Relaxed point defects in TeSe4La10O10 (P-3m1)

Each is one defect in a periodic cell, named by the atoms that it adds and removes. Nearby atoms may have rearranged, and its site needn't be the most stable one. Unless it was free, the lattice is the bulk crystal's, which may come from another functional.

As in place of one Se atom (AsLa90O90Se35Te9, charge +1), loosely relaxed in r2SCAN:
225
Lattice="12.317 0 0 6.1585 10.6668 0 0 0 36.2583" pbc="T T T"
Te 8.194 0.021 0.007
Te 6.127 3.571 0.023
Te 8.172 7.127 0.01
Te 16.41 7.123 0.011
Te 18.464 10.662 0.002
Te 4.031 0.044 0.09
La 12.119 2.483 2.003
La 8.183 2.379 2.327
La 6.154 5.931 2.334
La 14.355 5.939 2.28
La 10.237 5.95 2.3
La 8.174 9.393 2.329
La 12.302 9.491 2.291
La 16.411 9.489 2.3
La 4.143 2.45 2.352
O 6.146 1.212 2.919
O 4.103 4.74 2.941
O 8.213 4.742 2.944
O 12.255 4.731 2.908
O 6.171 8.304 2.946
O 10.23 8.283 2.91
O 14.365 8.29 2.904
O 10.285 1.245 2.952
O 1.656 1.536 3.24
O 12.988 2.165 4.245
O 4.154 2.343 4.713
O 8.202 2.345 4.712
O 6.158 5.9 4.714
O 10.313 5.93 4.701
O 14.343 5.925 4.677
O 8.291 9.493 4.68
O 12.317 9.468 4.676
O 16.385 9.469 4.679
La 6.19 1.177 5.342
La 12.365 4.817 5.311
La 10.296 8.264 5.336
La 14.365 8.286 5.324
La 10.211 1.065 5.387
La 4.125 4.729 5.363
La 8.223 4.726 5.353
La 6.168 8.312 5.398
La 2.224 1.031 5.657
Se 10.336 3.522 7.29
As 0.007 0.013 7.357
Se 6.181 3.539 7.387
Se 2.066 3.562 7.38
Se 4.111 7.09 7.377
Se 8.241 7.089 7.377
Se 12.349 7.08 7.363
Se 14.378 10.641 7.378
Se 10.403 10.593 7.467
La 12.344 2.325 9.441
La 16.476 9.48 9.449
La 4.145 2.359 9.503
La 8.238 2.357 9.48
La 6.183 5.913 9.475
La 10.294 5.906 9.471
La 14.399 5.908 9.483
La 12.366 9.449 9.512
La 8.215 9.47 9.464
O 2.108 1.182 10.094
O 6.202 1.17 10.103
O 10.263 1.19 10.088
O 4.134 4.725 10.091
O 8.245 4.72 10.071
O 12.339 4.741 10.077
O 6.184 8.264 10.09
O 10.311 8.259 10.091
O 14.397 8.269 10.092
O 12.342 2.345 11.849
O 4.142 2.362 11.868
O 8.23 2.365 11.86
O 6.187 5.904 11.855
O 10.282 5.903 11.853
O 14.397 5.905 11.86
O 8.229 9.466 11.856
O 12.349 9.465 11.875
O 16.457 9.475 11.853
La 2.073 1.169 12.494
La 6.19 1.173 12.512
La 10.29 1.174 12.488
La 4.133 4.728 12.505
La 8.236 4.724 12.494
La 12.338 4.717 12.483
La 6.18 8.285 12.494
La 10.285 8.276 12.494
La 14.408 8.281 12.499
Se 10.286 3.545 14.549
Se 8.229 7.099 14.55
Se 12.34 7.094 14.545
Se 10.281 10.655 14.549
Se 2.07 3.542 14.55
Se 6.183 3.544 14.557
Se 4.129 7.1 14.554
Se 6.176 10.657 14.55
Se 14.395 10.653 14.553
La 4.119 2.362 16.622
La 8.227 2.362 16.623
La 12.331 2.363 16.62
La 6.172 5.918 16.624
La 10.28 5.917 16.619
La 14.383 5.918 16.621
La 8.225 9.475 16.62
La 12.331 9.471 16.622
La 16.438 9.473 16.623
O 2.065 1.179 17.247
O 6.172 1.177 17.247
O 10.278 1.178 17.247
O 4.119 4.733 17.247
O 8.225 4.734 17.247
O 12.331 4.734 17.246
O 6.173 8.289 17.247
O 10.277 8.288 17.245
O 14.383 8.289 17.246
O 4.114 2.365 19.016
O 8.221 2.364 19.016
O 12.326 2.366 19.015
O 6.166 5.92 19.017
O 10.273 5.92 19.015
O 14.378 5.921 19.015
O 8.221 9.476 19.014
O 12.325 9.475 19.015
O 16.431 9.475 19.016
La 2.06 1.18 19.641
La 6.167 1.181 19.641
La 10.273 1.18 19.642
La 4.112 4.736 19.641
La 8.219 4.735 19.641
La 12.324 4.736 19.641
La 6.168 8.292 19.642
La 10.272 8.291 19.641
La 14.377 8.292 19.642
Se 0.001 0 21.71
Se 4.107 -0.001 21.709
Se 8.211 -0.001 21.71
Se 2.054 3.556 21.709
Se 6.163 3.556 21.709
Se 10.265 3.556 21.709
Se 4.107 7.111 21.71
Se 8.214 7.11 21.711
Se 12.321 7.109 21.709
La 4.1 2.374 23.765
La 8.206 2.375 23.765
La 12.312 2.375 23.765
La 6.154 5.931 23.766
La 10.261 5.931 23.766
La 14.364 5.931 23.765
La 8.207 9.486 23.765
La 12.311 9.484 23.765
La 16.417 9.486 23.765
O 2.047 1.191 24.402
O 6.152 1.189 24.402
O 10.257 1.19 24.401
O 4.099 4.746 24.402
O 8.205 4.747 24.403
O 12.312 4.746 24.403
O 6.152 8.301 24.402
O 10.258 8.301 24.401
O 14.363 8.301 24.402
O 4.094 2.376 26.17
O 8.199 2.377 26.171
O 12.305 2.377 26.171
O 6.145 5.933 26.171
O 10.253 5.932 26.171
O 14.358 5.933 26.171
O 8.2 9.489 26.17
O 12.304 9.487 26.17
O 16.411 9.488 26.17
La 2.041 1.194 26.785
La 6.145 1.191 26.785
La 10.251 1.192 26.784
La 4.092 4.747 26.785
La 8.198 4.748 26.785
La 12.306 4.748 26.787
La 6.146 8.304 26.784
La 10.251 8.304 26.785
La 14.356 8.304 26.785
Se 4.087 0.011 28.866
Se 8.189 0.01 28.868
Se 12.298 0.011 28.866
Se 6.135 3.564 28.865
Se 10.243 3.567 28.867
Se 14.351 3.565 28.867
Se 8.192 7.125 28.862
Se 12.297 7.127 28.869
Se 16.401 7.125 28.864
La 4.081 2.382 30.91
La 8.179 2.381 30.906
La 12.293 2.385 30.905
La 6.128 5.945 30.892
La 10.237 5.949 30.902
La 14.344 5.942 30.907
La 8.191 9.498 30.907
La 12.291 9.498 30.919
La 16.397 9.497 30.906
O 4.079 4.753 31.547
O 8.177 4.759 31.535
O 12.289 4.76 31.549
O 6.135 8.315 31.546
O 2.028 1.201 31.553
O 6.128 1.197 31.561
O 10.236 1.201 31.551
O 10.241 8.318 31.557
O 14.342 8.313 31.56
O 4.076 2.381 33.334
O 8.168 2.384 33.321
O 12.291 2.387 33.325
O 6.117 5.95 33.314
O 14.342 5.937 33.325
O 10.226 5.955 33.318
O 8.187 9.499 33.331
O 12.281 9.503 33.347
O 16.397 9.499 33.326
La 2.023 1.202 33.927
La 6.125 1.201 33.946
La 10.231 1.2 33.921
La 4.076 4.759 33.926
La 8.156 4.77 33.9
La 12.285 4.765 33.918
La 6.125 8.312 33.924
La 10.235 8.316 33.941
La 14.344 8.307 33.942
Te 10.129 3.629 36.171
Te 14.364 3.565 36.253
Te 12.288 7.123 36.254
